Relaxed structures from a DFT study of these cases:
- tetrakis(ethylmethylamido)hafnium adsorbed on a full inhibitor layer of butanal (bound by butanal → C4H7O* + ½ H2; 4.0 per nm²) on bare W(110)
- the reaction Hf(NEtMe)4 → C12H31HfN4* + H* (by C-H scission; Hf(NEtMe)4 = tetrakis(ethylmethylamido)hafnium) at a full inhibitor layer of butanal (bound by butanal → C4H7O* + ½ H2; 4.0 per nm²) on bare W(110)
- the reaction [C4H7O]* + Hf(NEtMe)4 → NEtMe* + [C4H7O]Hf(NEtMe)3* (Hf(NEtMe)4 = tetrakis(ethylmethylamido)hafnium) at a full inhibitor layer of butanal (bound by butanal → C4H7O* + ½ H2; 4.0 per nm²) on bare W(110)
- the reaction Hf(NEtMe)4 → Hf(NEtMe)3* + NEtMe* (Hf(NEtMe)4 = tetrakis(ethylmethylamido)hafnium) at a full inhibitor layer of butanal (bound by butanal → C4H7O* + ½ H2; 4.0 per nm²) on bare W(110)
- tetrakis(ethylmethylamido)hafnium adsorbed on a full inhibitor layer of butanal (bound by butanal → C4H7O* + ½ H2; 4.0 per nm²), less one molecule per cell, on bare W(110)
- the reaction Hf(NEtMe)4 → C12H31HfN4* + H* (by C-H scission; Hf(NEtMe)4 = tetrakis(ethylmethylamido)hafnium) at a full inhibitor layer of butanal (bound by butanal → C4H7O* + ½ H2; 4.0 per nm²), less one molecule per cell, on bare W(110)
- the reaction [C4H7O]* + Hf(NEtMe)4 → NEtMe* + [C4H7O]Hf(NEtMe)3* (Hf(NEtMe)4 = tetrakis(ethylmethylamido)hafnium) at a full inhibitor layer of butanal (bound by butanal → C4H7O* + ½ H2; 4.0 per nm²), less one molecule per cell, on bare W(110)
- the reaction Hf(NEtMe)4 → Hf(NEtMe)3* + NEtMe* (Hf(NEtMe)4 = tetrakis(ethylmethylamido)hafnium) at a full inhibitor layer of butanal (bound by butanal → C4H7O* + ½ H2; 4.0 per nm²), less one molecule per cell, on bare W(110)

They can include metastable forms and reference structures, such as a clean host or a free molecule. Learned potentials proposed many of the starting structures, and made any amorphous part.

A slab (C36H74HfN4O6W84), relaxed in r2SCAN+rVV10 with the first 42 atoms held:
205
Lattice="12.9382 0 0 -5.9863 11.47 0 0 0 32.5" pbc="T T F"
W 3.862 0.273 6
W 11.586 0.819 6
W 6.373 1.365 6
W 1.159 1.912 6
W 8.883 2.458 6
W 3.669 3.004 6
W -1.545 3.55 6
W 6.179 4.096 6
W 0.965 4.643 6
W 8.69 5.189 6
W 3.476 5.735 6
W -1.738 6.281 6
W 5.986 6.827 6
W 0.772 7.374 6
W 8.497 7.92 6
W 3.283 8.466 6
W -1.931 9.012 6
W 5.793 9.558 6
W 0.579 10.104 6
W -4.635 10.651 6
W 3.09 11.197 6
W 0 0 8.235
W 7.724 0.546 8.235
W 2.51 1.092 8.235
W 10.235 1.639 8.235
W 5.021 2.185 8.235
W -0.193 2.731 8.235
W 7.531 3.277 8.235
W 2.317 3.823 8.235
W 10.042 4.37 8.235
W 4.828 4.916 8.235
W -0.386 5.462 8.235
W 7.338 6.008 8.235
W 2.124 6.554 8.235
W -3.09 7.101 8.235
W 4.635 7.647 8.235
W -0.579 8.193 8.235
W 7.145 8.739 8.235
W 1.931 9.285 8.235
W -3.283 9.832 8.235
W 4.441 10.378 8.235
W -0.772 10.924 8.235
W 6.383 1.365 10.417
W 8.667 5.163 10.448
W 0.765 7.375 10.443
W -1.933 9.001 10.401
W 3.088 11.204 10.441
W 3.867 0.264 10.484
W 11.59 0.836 10.466
W 1.168 1.9 10.494
W 8.879 2.476 10.49
W 3.656 3.004 10.497
W -1.558 3.566 10.473
W 6.171 4.092 10.493
W 0.968 4.644 10.465
W 3.481 5.721 10.476
W -1.761 6.277 10.478
W 5.977 6.822 10.514
W 8.499 7.9 10.479
W 3.277 8.466 10.46
W 5.81 9.551 10.475
W 0.569 10.099 10.467
W -4.643 10.651 10.503
W -0.368 5.451 12.538
W -0.776 10.861 12.548
W 10.253 1.63 12.575
W 4.997 2.162 12.636
W 2.311 3.821 12.644
W -3.106 7.072 12.555
W 4.577 7.68 12.621
W 1.914 9.251 12.559
W -3.306 9.789 12.627
W 12.919 0.021 12.653
W 7.727 0.477 12.713
W 7.582 3.232 12.662
W 7.261 6.005 12.687
W 2.114 6.582 12.749
W 4.438 10.412 12.688
W 2.511 1.064 12.813
W -0.203 2.783 12.76
W 4.782 4.934 12.829
W -0.616 8.177 12.761
W 7.156 8.737 12.798
W 9.944 4.337 12.958
H 6.631 1.896 13.618
O 5.805 8.323 14.322
C 9.489 0.3 14.414
O 1.224 0.411 14.378
O 3.548 4.213 14.416
C 1.105 8.066 14.449
C -0.889 4.325 14.467
H 4.866 6.253 14.504
C 6.667 7.228 14.54
H 9.958 1.325 14.609
C 4.05 1.823 14.638
C 4.49 3.212 14.607
H -0.289 5.273 14.623
C -4.25 9.505 14.645
C -3.807 10.898 14.616
O 8.139 0.296 14.666
C 5.946 5.952 14.701
O -0.259 8.205 14.696
H 1.649 9.025 14.702
H 2.957 1.839 14.849
H 7.188 3.772 14.795
C 8.292 3.818 14.815
O -2.209 4.535 14.754
C 1.811 6.862 14.928
H 7.612 9.516 14.896
C 4.349 10.691 14.904
C -0.25 3.113 14.977
H 8.482 4.863 15.069
H 12.09 0.385 15.317
H 5.254 3.472 15.33
H 1.083 6.146 15.314
H 7.364 7.441 15.345
H 3.749 9.888 15.337
H -1.017 2.445 15.378
H -3.557 7.57 15.352
H -3.108 11.19 15.39
H -1.151 11.381 15.357
H -2.375 8.84 15.457
C 4.828 0.975 15.643
H 5.879 1.28 15.6
H 1.635 3.959 15.605
C -3.438 8.635 15.606
H 3.544 7.88 15.689
C 5.509 11.076 15.798
H 8.297 1.946 15.88
H 9.852 2.801 15.898
H 6.167 10.21 15.915
C 8.765 2.924 15.982
C 0.885 3.251 15.968
H 3.474 6.164 16.047
C 2.87 7.07 15.986
H 1.386 2.283 16.067
C 5.926 5.499 16.183
H 4.994 4.955 16.345
H 6.723 4.799 16.44
H 5.474 7.573 16.756
H 8.78 5.521 16.988
H 7.306 0.321 17.052
H 3.246 0.883 17.143
H 10.407 0.956 17.116
C 4.303 1.155 17.065
C -3.803 8.88 17.07
C 11.064 0.084 17.18
C 5.942 6.68 17.172
H 8.062 8.763 17.241
N 8.461 3.429 17.321
C 0.38 3.695 17.341
H -0.115 4.669 17.28
H 1.625 8.238 17.336
H 4.395 2.201 17.372
H 10.227 4.611 17.417
C 2.26 7.35 17.357
H -3.536 9.896 17.371
H 2.393 10.462 17.404
H 6.958 6.942 17.47
C 9.146 4.685 17.604
H -0.349 2.982 17.737
H 1.638 6.51 17.677
H -3.274 8.187 17.728
H 4.532 10.776 17.711
H 11.933 0.359 17.788
H 4.863 0.551 17.781
C 1.608 11.09 17.846
H 0.738 10.443 18.047
H 1.2 3.778 18.06
H 5.395 6.427 18.079
H 3.033 7.499 18.115
H 9.003 4.976 18.65
H 4.824 4.367 18.775
H 6.541 4.752 18.926
N 8.021 0.329 19.033
Hf 7.879 2.355 19.021
H 10.563 2.583 19.179
H 3.455 9.38 19.19
C 5.707 4.251 19.426
H 4.013 2.234 19.727
N 6.015 2.859 19.68
H 5.447 0.162 19.939
H 4.435 10.631 19.963
C 3.523 10.04 20.056
C 10.46 2.952 20.213
H -2.066 3.976 20.202
C 2.295 10.937 20.174
C 4.913 2.217 20.366
H 5.5 4.802 20.357
H 1.413 10.3 20.354
N 9.043 2.981 20.55
C 5.204 0.794 20.795
H -0.596 2.036 20.76
H 3.611 9.409 20.944
H 8.393 0.101 21.06
C 11.313 2.075 21.123
H 10.917 1.059 21.156
H 4.338 0.368 21.303
H 4.65 2.813 21.255
H 6.053 0.761 21.482
C 8.749 3.584 21.829
H 7.67 3.687 21.946
H 9.201 4.585 21.916
H 11.336 2.464 22.142
H 9.119 2.989 22.674

A slab (C24H42O6W84), relaxed in r2SCAN+rVV10 with the first 42 atoms held:
156
Lattice="12.9382 0 0 -5.9863 11.47 0 0 0 25" pbc="T T F"
W 3.862 0.273 6
W 11.586 0.819 6
W 6.373 1.365 6
W 1.159 1.912 6
W 8.883 2.458 6
W 3.669 3.004 6
W -1.545 3.55 6
W 6.179 4.096 6
W 0.965 4.643 6
W 8.69 5.189 6
W 3.476 5.735 6
W -1.738 6.281 6
W 5.986 6.827 6
W 0.772 7.374 6
W 8.497 7.92 6
W 3.283 8.466 6
W -1.931 9.012 6
W 5.793 9.558 6
W 0.579 10.104 6
W -4.635 10.651 6
W 3.09 11.197 6
W 0 0 8.235
W 7.724 0.546 8.235
W 2.51 1.092 8.235
W 10.235 1.639 8.235
W 5.021 2.185 8.235
W -0.193 2.731 8.235
W 7.531 3.277 8.235
W 2.317 3.823 8.235
W 10.042 4.37 8.235
W 4.828 4.916 8.235
W -0.386 5.462 8.235
W 7.338 6.008 8.235
W 2.124 6.554 8.235
W -3.09 7.101 8.235
W 4.635 7.647 8.235
W -0.579 8.193 8.235
W 7.145 8.739 8.235
W 1.931 9.285 8.235
W -3.283 9.832 8.235
W 4.441 10.378 8.235
W -0.772 10.924 8.235
W 6.372 1.359 10.41
W -1.548 3.557 10.449
W 8.687 5.182 10.412
W 0.77 7.381 10.45
W -1.933 9.003 10.41
W 3.088 11.203 10.449
W 3.862 0.263 10.487
W 11.584 0.824 10.468
W 1.167 1.898 10.483
W 8.874 2.466 10.475
W 3.655 3.002 10.509
W 6.181 4.089 10.492
W 0.964 4.65 10.467
W 3.486 5.722 10.488
W -1.747 6.288 10.474
W 5.972 6.824 10.513
W 8.496 7.909 10.49
W 3.281 8.471 10.47
W 5.802 9.543 10.486
W 0.571 10.112 10.473
W -4.649 10.647 10.508
W 10.235 1.632 12.553
W 4.994 2.151 12.633
W 7.537 3.264 12.571
W 2.274 3.824 12.647
W -0.384 5.455 12.554
W -3.088 7.081 12.569
W 1.929 9.282 12.555
W -3.309 9.801 12.637
W -0.77 10.906 12.563
W 6.906 11.463 12.647
W -0.199 2.765 12.746
W 7.318 5.975 12.651
W 4.596 7.643 12.654
W 7.697 0.54 12.763
W 2.497 1.067 12.83
W 10.018 4.359 12.766
W 4.817 4.896 12.844
W 2.114 6.591 12.755
W -0.606 8.185 12.765
W 7.131 8.719 12.83
W 4.43 10.411 12.755
O 1.166 0.432 14.38
C 9.443 0.432 14.441
C -1.153 4.236 14.438
O 3.487 4.235 14.383
C 1.14 8.077 14.442
O 5.827 8.062 14.386
C 4.018 1.854 14.632
C 4.442 3.254 14.623
C 6.784 7.083 14.641
C -4.269 9.531 14.643
C -3.856 10.934 14.623
O 8.084 0.582 14.695
H 9.987 1.406 14.653
O 10.426 4.366 14.691
H -0.622 5.215 14.655
C 6.346 5.689 14.677
O -0.218 8.226 14.697
H 1.68 9.054 14.653
H 5.238 5.738 14.827
H 2.928 1.861 14.863
C -0.421 3.06 14.935
C 1.872 6.899 14.941
H 7.58 9.521 14.879
C 4.18 10.72 14.94
H 7.36 3.835 15.226
H -1.129 2.332 15.338
H 1.162 6.175 15.348
H -3.447 7.64 15.328
H 3.465 10.001 15.348
H -1.169 11.412 15.307
H 5.128 3.537 15.409
H 7.483 7.396 15.405
H -3.168 11.231 15.407
H 12.005 0.208 15.532
H 5.88 1.298 15.534
H 1.404 4.041 15.535
H 3.703 7.872 15.532
H -2.397 9.003 15.541
C 4.83 1.001 15.61
C -3.444 8.698 15.624
C 7.017 4.761 15.715
C 0.693 3.312 15.934
H 8.969 5.719 15.879
C 2.988 7.151 15.938
C 5.298 10.962 15.937
H 1.252 2.38 16.072
H 3.541 6.216 16.082
H 5.843 10.022 16.078
H 6.258 4.453 16.444
C 8.173 5.343 16.517
C 4.361 1.145 17.057
H 8.613 4.558 17.135
C -3.912 8.852 17.07
H 3.319 0.836 17.179
H 10.234 0.94 17.172
H -0.384 4.737 17.174
H 7.829 6.139 17.181
H 1.921 8.592 17.167
H 7.98 8.557 17.19
C 0.16 3.794 17.283
C 2.461 7.648 17.284
C 4.777 11.46 17.285
H 4.428 2.186 17.382
H -3.832 9.894 17.39
H 4.974 0.542 17.729
H -0.531 3.064 17.714
H 1.768 6.926 17.723
H -3.307 8.244 17.745
H 4.077 10.744 17.722
H 11.58 0.143 17.995
H 0.972 3.955 17.997
H 3.275 7.813 17.994

A slab (C32H67HfN4O5W84), relaxed in r2SCAN+rVV10 with the first 42 atoms held:
193
Lattice="12.9382 0 0 -5.9863 11.47 0 0 0 30" pbc="T T F"
W 3.862 0.273 6
W 11.586 0.819 6
W 6.373 1.365 6
W 1.159 1.912 6
W 8.883 2.458 6
W 3.669 3.004 6
W -1.545 3.55 6
W 6.179 4.096 6
W 0.965 4.643 6
W 8.69 5.189 6
W 3.476 5.735 6
W -1.738 6.281 6
W 5.986 6.827 6
W 0.772 7.374 6
W 8.497 7.92 6
W 3.283 8.466 6
W -1.931 9.012 6
W 5.793 9.558 6
W 0.579 10.104 6
W -4.635 10.651 6
W 3.09 11.197 6
W 0 0 8.235
W 7.724 0.546 8.235
W 2.51 1.092 8.235
W 10.235 1.639 8.235
W 5.021 2.185 8.235
W -0.193 2.731 8.235
W 7.531 3.277 8.235
W 2.317 3.823 8.235
W 10.042 4.37 8.235
W 4.828 4.916 8.235
W -0.386 5.462 8.235
W 7.338 6.008 8.235
W 2.124 6.554 8.235
W -3.09 7.101 8.235
W 4.635 7.647 8.235
W -0.579 8.193 8.235
W 7.145 8.739 8.235
W 1.931 9.285 8.235
W -3.283 9.832 8.235
W 4.441 10.378 8.235
W -0.772 10.924 8.235
W 6.377 1.35 10.411
W 8.698 5.179 10.416
W -1.955 9.014 10.445
W 3.864 0.269 10.479
W 11.602 0.822 10.484
W 1.171 1.908 10.468
W 8.88 2.462 10.477
W 3.658 3.017 10.494
W -1.542 3.555 10.453
W 6.183 4.084 10.488
W 0.958 4.65 10.476
W 3.483 5.724 10.489
W -1.751 6.291 10.486
W 5.967 6.816 10.495
W 0.758 7.381 10.458
W 8.494 7.903 10.482
W 3.273 8.465 10.475
W 5.799 9.54 10.479
W 0.564 10.11 10.483
W -4.65 10.649 10.489
W 3.083 11.203 10.45
W 10.25 1.635 12.559
W 5.038 2.158 12.613
W 7.545 3.257 12.585
W -0.381 5.443 12.568
W 7.322 5.96 12.614
W -3.092 7.125 12.614
W 1.932 9.276 12.571
W -3.307 9.82 12.615
W -0.791 10.909 12.597
W 2.514 1.075 12.681
W 2.294 3.84 12.653
W 4.6 7.64 12.665
W 7.099 8.735 12.722
W 4.409 10.397 12.717
W 6.951 11.458 12.653
W 7.704 0.527 12.779
W -0.179 2.713 12.789
W 10.027 4.36 12.762
W 4.823 4.906 12.799
W 2.116 6.587 12.774
W -0.622 8.182 12.797
C 9.525 0.413 14.443
O 3.555 4.116 14.368
O 5.947 8.066 14.359
C 3.898 1.691 14.526
C -1.156 4.245 14.457
C 1.186 8.071 14.455
H 10.03 1.417 14.635
H 2.753 1.675 14.621
C 6.87 7.057 14.625
O 8.167 0.506 14.708
C 4.386 3.044 14.663
O 10.42 4.384 14.69
H -0.613 5.215 14.685
C 6.395 5.674 14.654
O -0.18 8.184 14.706
H 1.706 9.055 14.683
H 5.304 5.669 14.881
C 4.334 10.739 14.908
C -0.466 3.046 14.962
C 1.921 6.902 14.967
H -1.401 11.156 15
H 12.232 0.264 15.098
H -2.776 7.086 15.087
H 7.118 3.702 15.211
H -1.205 2.366 15.388
H 1.208 6.182 15.378
H 7.62 7.364 15.352
H 3.716 9.996 15.418
C 4.526 0.686 15.477
H 5.08 3.266 15.471
H 1.429 3.919 15.517
H 8.252 4.998 15.478
H 4.032 7.197 15.469
C 7.193 4.745 15.566
H 5.556 0.992 15.689
H 6.191 10.094 15.736
C 5.616 11.02 15.669
C 0.68 3.24 15.936
C 3.059 7.15 15.962
H 1.185 2.276 16.069
H -3.638 9.15 16.085
C -2.743 7.183 16.188
H -1.89 9.14 16.244
H 2.927 8.133 16.429
H -1.809 6.72 16.513
H 2.721 0.165 16.556
H 3.242 5.099 16.639
H 9.366 6.603 16.599
C -2.799 8.648 16.603
H 0.47 10.356 16.574
C 3.722 0.556 16.762
H 10.766 1.031 17.034
C 6.765 4.823 17.03
C 11.364 0.116 17.069
C 3.093 6.095 17.061
H 0.185 8.71 17.134
H 3.613 1.533 17.244
H 5.724 4.516 17.166
H -0.222 4.766 17.196
C 0.21 3.765 17.291
H 7.461 0.813 17.441
H 6.852 5.848 17.4
C 0.651 9.668 17.411
H 1.738 9.49 17.456
H -1.773 11.352 17.463
H 12.308 0.346 17.573
H 2.149 6.086 17.612
H -0.557 3.113 17.719
H 7.392 4.181 17.653
H 4.834 10.862 17.683
H 3.897 6.293 17.774
H 1.038 3.827 18.002
N -2.931 8.816 18.041
H 7.976 9.411 18.015
H 6.037 1.44 18.286
H 8.217 7.673 18.252
C 7.029 1.003 18.427
C -4.301 8.664 18.486
N 0.153 10.142 18.688
H 7.659 1.741 18.928
H -1.517 5.244 19.176
H 1.86 8.015 19.259
C 0.964 11.196 19.264
Hf -1.374 8.993 19.382
H 1.992 10.82 19.418
H -3.376 11.224 19.365
H -2.714 6.486 19.55
H 0.858 5.734 19.579
H -4.374 8.794 19.57
H 4.133 0.539 19.812
N -0.712 7.109 19.802
C -1.742 6.083 19.85
C 3.135 0.272 20.173
C 0.564 6.575 20.23
C 1.675 7.608 20.254
H 0.567 11.431 20.256
H 2.597 1.2 20.375
H 2.602 7.157 20.614
H -1.85 5.67 20.865
H 1.424 8.442 20.916
H 0.455 6.14 21.239
N -2.054 9.638 21.198
C -2.766 10.883 21.422
H -3.784 10.674 21.793
H -2.268 11.455 22.223
H -1.418 7.942 22.262
C -1.953 8.877 22.431
H -2.946 8.634 22.839
H -1.416 9.442 23.207

A slab (C32H67HfN4O5W84), relaxed in r2SCAN+rVV10 with the first 42 atoms held:
193
Lattice="12.9382 0 0 -5.9863 11.47 0 0 0 30" pbc="T T F"
W 3.862 0.273 6
W 11.586 0.819 6
W 6.373 1.365 6
W 1.159 1.912 6
W 8.883 2.458 6
W 3.669 3.004 6
W -1.545 3.55 6
W 6.179 4.096 6
W 0.965 4.643 6
W 8.69 5.189 6
W 3.476 5.735 6
W -1.738 6.281 6
W 5.986 6.827 6
W 0.772 7.374 6
W 8.497 7.92 6
W 3.283 8.466 6
W -1.931 9.012 6
W 5.793 9.558 6
W 0.579 10.104 6
W -4.635 10.651 6
W 3.09 11.197 6
W 0 0 8.235
W 7.724 0.546 8.235
W 2.51 1.092 8.235
W 10.235 1.639 8.235
W 5.021 2.185 8.235
W -0.193 2.731 8.235
W 7.531 3.277 8.235
W 2.317 3.823 8.235
W 10.042 4.37 8.235
W 4.828 4.916 8.235
W -0.386 5.462 8.235
W 7.338 6.008 8.235
W 2.124 6.554 8.235
W -3.09 7.101 8.235
W 4.635 7.647 8.235
W -0.579 8.193 8.235
W 7.145 8.739 8.235
W 1.931 9.285 8.235
W -3.283 9.832 8.235
W 4.441 10.378 8.235
W -0.772 10.924 8.235
W 6.376 1.35 10.413
W 8.698 5.179 10.415
W -1.955 9.015 10.443
W 3.865 0.269 10.481
W 11.603 0.823 10.482
W 1.17 1.906 10.469
W 8.879 2.463 10.476
W 3.659 3.015 10.497
W -1.542 3.555 10.452
W 6.185 4.083 10.49
W 0.957 4.648 10.474
W 3.485 5.722 10.485
W -1.751 6.292 10.485
W 5.969 6.816 10.494
W 0.757 7.382 10.455
W 8.495 7.903 10.482
W 3.272 8.466 10.474
W 5.799 9.54 10.479
W 0.566 10.109 10.484
W -4.651 10.648 10.491
W 3.083 11.203 10.451
W 10.251 1.639 12.555
W 5.033 2.153 12.629
W 7.542 3.256 12.582
W 2.291 3.84 12.648
W -0.386 5.442 12.561
W 7.324 5.961 12.619
W -3.091 7.128 12.608
W 1.936 9.269 12.577
W -3.304 9.821 12.615
W -0.788 10.905 12.596
W 2.515 1.076 12.687
W 4.595 7.637 12.66
W 7.1 8.728 12.73
W 4.409 10.399 12.713
W 6.953 11.461 12.654
W 7.703 0.525 12.779
W -0.179 2.714 12.794
W 10.024 4.361 12.765
W 4.822 4.904 12.803
W 2.115 6.587 12.759
W -0.617 8.179 12.798
C 9.534 0.422 14.434
O 3.535 4.14 14.37
O 5.905 8.084 14.358
C 3.867 1.717 14.543
C -1.165 4.252 14.455
C 1.195 8.025 14.478
H 10.038 1.428 14.622
H 2.72 1.721 14.617
C 6.401 5.7 14.642
C 6.849 7.094 14.614
O 8.178 0.513 14.703
C 4.364 3.068 14.67
O 10.411 4.394 14.693
H -0.624 5.223 14.68
O -0.172 8.15 14.706
H 1.729 8.992 14.72
H 5.302 5.699 14.84
C 4.344 10.751 14.902
C -0.473 3.055 14.963
C 1.904 6.827 14.954
H 12.243 0.277 15.084
H -2.829 7.155 15.096
H -1.5 11.187 15.098
H 7.08 3.754 15.326
H 1.183 6.093 15.321
H 7.59 7.409 15.349
H -1.215 2.37 15.377
H 3.723 10.018 15.422
C 4.46 0.731 15.536
H 5.054 3.289 15.482
H 1.417 3.921 15.563
C 7.158 4.812 15.624
H 8.223 5.046 15.558
H 5.498 1.016 15.732
H 3.83 6.256 15.713
H 6.204 10.108 15.729
C 5.628 11.034 15.659
H 3.512 7.969 15.819
C 3.049 6.983 15.941
C 0.651 3.25 15.964
H 1.146 2.284 16.114
C -2.696 7.205 16.193
H -1.858 9.168 16.171
H -3.615 9.156 16.298
H 0.69 10.601 16.313
H -1.743 6.723 16.419
H 9.44 6.619 16.646
H 2.655 0.294 16.658
C -2.694 8.656 16.656
C 3.659 0.692 16.833
H 0.304 9 16.925
H 10.77 1.043 17.021
H 7.545 1.149 17.044
C 11.377 0.135 17.058
C 6.671 4.994 17.061
H 5.619 4.71 17.169
H -0.278 4.784 17.195
H 1.928 9.666 17.167
C 0.855 9.924 17.161
H 3.561 1.697 17.255
C 0.142 3.78 17.304
H 6.756 6.042 17.363
C 2.619 6.749 17.389
H 2.314 5.708 17.522
H 4.159 0.061 17.568
H 12.32 0.375 17.558
H -0.645 3.137 17.705
H 1.772 7.374 17.678
H 4.855 10.878 17.675
H 7.256 4.391 17.756
H 6.187 1.751 18.014
H 0.944 3.834 18.045
C 7.201 1.343 18.062
H 3.441 6.947 18.082
N -2.581 8.79 18.095
H -4.657 9.059 18.426
N 0.428 10.461 18.437
H 7.854 2.104 18.495
H 8.838 7.391 18.658
C -3.814 8.446 18.784
C 7.237 0.079 18.92
H 2.301 11.212 18.991
Hf -0.983 9.28 19.298
H -0.469 5.544 19.588
H 2.298 8.871 19.607
H -3.067 11.177 19.588
H -1.925 6.538 19.675
H 6.917 0.32 19.938
H -3.716 8.622 19.861
H 4.616 1.478 20.023
C -0.942 6.379 20.126
H 1.672 6.512 20.131
N -0.132 7.584 20.062
H 2.991 2.011 20.488
C 2.075 8.564 20.63
C -2.69 11.337 20.608
C 3.793 1.306 20.721
C 1.171 7.346 20.652
N -1.679 10.325 20.891
H 3.017 8.344 21.137
H 1.611 9.413 21.14
H -1.096 6.051 21.165
H -3.556 11.193 21.275
H 4.149 1.528 21.728
H 1.041 7.009 21.694
C -1.338 10.22 22.293
H -0.674 9.368 22.451
H -0.827 11.114 22.677
H -2.234 10.067 22.914

A slab (C32H67HfN4O5W84), relaxed in r2SCAN+rVV10 with the first 42 atoms held:
193
Lattice="12.9382 0 0 -5.9863 11.47 0 0 0 30" pbc="T T F"
W 3.862 0.273 6
W 11.586 0.819 6
W 6.373 1.365 6
W 1.159 1.912 6
W 8.883 2.458 6
W 3.669 3.004 6
W -1.545 3.55 6
W 6.179 4.096 6
W 0.965 4.643 6
W 8.69 5.189 6
W 3.476 5.735 6
W -1.738 6.281 6
W 5.986 6.827 6
W 0.772 7.374 6
W 8.497 7.92 6
W 3.283 8.466 6
W -1.931 9.012 6
W 5.793 9.558 6
W 0.579 10.104 6
W -4.635 10.651 6
W 3.09 11.197 6
W 0 0 8.235
W 7.724 0.546 8.235
W 2.51 1.092 8.235
W 10.235 1.639 8.235
W 5.021 2.185 8.235
W -0.193 2.731 8.235
W 7.531 3.277 8.235
W 2.317 3.823 8.235
W 10.042 4.37 8.235
W 4.828 4.916 8.235
W -0.386 5.462 8.235
W 7.338 6.008 8.235
W 2.124 6.554 8.235
W -3.09 7.101 8.235
W 4.635 7.647 8.235
W -0.579 8.193 8.235
W 7.145 8.739 8.235
W 1.931 9.285 8.235
W -3.283 9.832 8.235
W 4.441 10.378 8.235
W -0.772 10.924 8.235
W 6.379 1.352 10.409
W 8.699 5.179 10.419
W -1.957 9.008 10.445
W 3.863 0.268 10.474
W 11.6 0.82 10.485
W 1.172 1.91 10.465
W 8.882 2.462 10.479
W 3.662 3.015 10.493
W -1.543 3.556 10.457
W 6.183 4.087 10.487
W 0.959 4.649 10.475
W 3.483 5.726 10.493
W -1.751 6.285 10.484
W 5.961 6.816 10.503
W 0.757 7.378 10.457
W 8.486 7.897 10.492
W 3.279 8.467 10.478
W 5.793 9.54 10.477
W 0.567 10.107 10.473
W -4.646 10.652 10.483
W 3.09 11.2 10.452
W 10.243 1.635 12.563
W 5.019 2.15 12.621
W 7.541 3.255 12.575
W 2.285 3.827 12.64
W -0.386 5.433 12.568
W 7.323 5.948 12.624
W -3.103 7.107 12.636
W 1.926 9.276 12.558
W -3.299 9.828 12.636
W -0.791 10.887 12.567
W 6.959 11.454 12.628
W 2.531 1.062 12.691
W 4.612 7.646 12.689
W 7.062 8.782 12.717
W 7.688 0.537 12.759
W -0.18 2.708 12.8
W 10.028 4.364 12.775
W 4.808 4.88 12.817
W 2.127 6.582 12.764
W -0.613 8.164 12.8
W 4.417 10.395 12.765
H -4.072 8.512 13.725
C 9.416 0.445 14.428
O 3.499 4.178 14.384
O 6.022 7.962 14.379
C -1.142 4.234 14.479
C 1.195 8.067 14.451
H 9.973 1.414 14.643
C 3.96 1.757 14.57
C 4.388 3.144 14.638
C 6.911 6.91 14.64
O 8.061 0.61 14.698
H 2.835 1.661 14.707
O 10.432 4.382 14.716
H -0.591 5.202 14.698
C 6.377 5.557 14.668
O -0.159 8.187 14.728
H 1.72 9.05 14.66
H 5.294 5.595 14.917
C 1.945 6.898 14.947
C 4.133 10.722 14.937
C -0.456 3.028 14.98
H 7.092 3.542 15.089
H 1.247 6.154 15.344
H -2.153 9.278 15.299
H -1.455 11.277 15.268
H 5.789 1.01 15.418
H -1.192 2.346 15.412
H 5.084 3.397 15.429
H 8.232 4.815 15.431
H 7.681 7.192 15.362
H 3.402 10.028 15.358
H 11.97 0.183 15.532
C 4.714 0.856 15.544
H 1.453 3.894 15.493
C 7.172 4.563 15.508
H 3.76 7.895 15.569
H -5.117 9.897 15.777
H -3.616 10.784 15.824
H 1.261 2.221 15.941
C 0.734 3.182 15.908
C 5.233 10.966 15.949
C 3.037 7.171 15.964
C -2.564 8.593 16.034
H 3.596 6.244 16.138
H 5.748 10.017 16.123
H -2.048 7.646 16.163
C -4.278 10.163 16.436
N -3.586 8.913 16.776
H -1.934 5.556 16.948
C 4.336 1.099 17.005
C 6.758 4.541 16.976
H 9.314 6.016 16.959
H 10.131 0.992 17.089
H 3.253 1.092 17.142
H 5.682 4.378 17.093
H 1.888 8.606 17.121
C 10.656 0.048 17.261
H 0.731 0.376 17.316
H 4.699 2.073 17.342
C 0.362 3.606 17.327
H -0.041 4.62 17.333
C 2.454 7.684 17.283
H 6.996 5.497 17.447
H 7.281 3.754 17.526
C -2.831 5.555 17.576
C -4.768 10.928 17.646
H 4.774 0.337 17.654
H 9.8 4.512 17.728
H 1.766 6.948 17.712
H 3.945 10.818 17.688
H -0.398 2.944 17.756
H 6.352 8.62 17.86
H 11.432 0.23 18.009
H 1.235 3.597 17.988
H 5.444 7.131 18.034
H 3.229 7.894 18.024
H 7.432 10.367 18.225
H -3.947 11.193 18.313
C 6.058 7.855 18.587
Hf -3.87 7.849 18.678
N -2.654 6.272 18.832
H -1.532 9.294 18.988
N 7.223 7.208 19.174
H -0.677 5.734 19.283
H 5.418 8.344 19.333
H 6.116 5.461 19.514
C -1.686 5.656 19.714
H -2.064 10.817 19.696
H -1.901 4.578 19.777
C -2.009 9.736 19.873
C 6.875 6.072 20.021
H 7.763 5.441 20.132
N -3.314 9.138 20.114
H -5.015 11.285 20.621
H -1.328 9.57 20.72
C -1.699 6.261 21.104
H -1.434 7.318 21.075
H 2.553 0.22 21.298
H 5.499 7.135 21.33
C 6.359 6.467 21.401
C -3.923 9.563 21.362
C -4.303 11.041 21.411
H 8.118 8.959 21.518
H -2.691 6.177 21.555
H -0.983 5.747 21.746
H 6.046 5.58 21.956
H 7.137 6.971 21.978
H -3.236 9.34 22.195
H -4.766 11.276 22.371
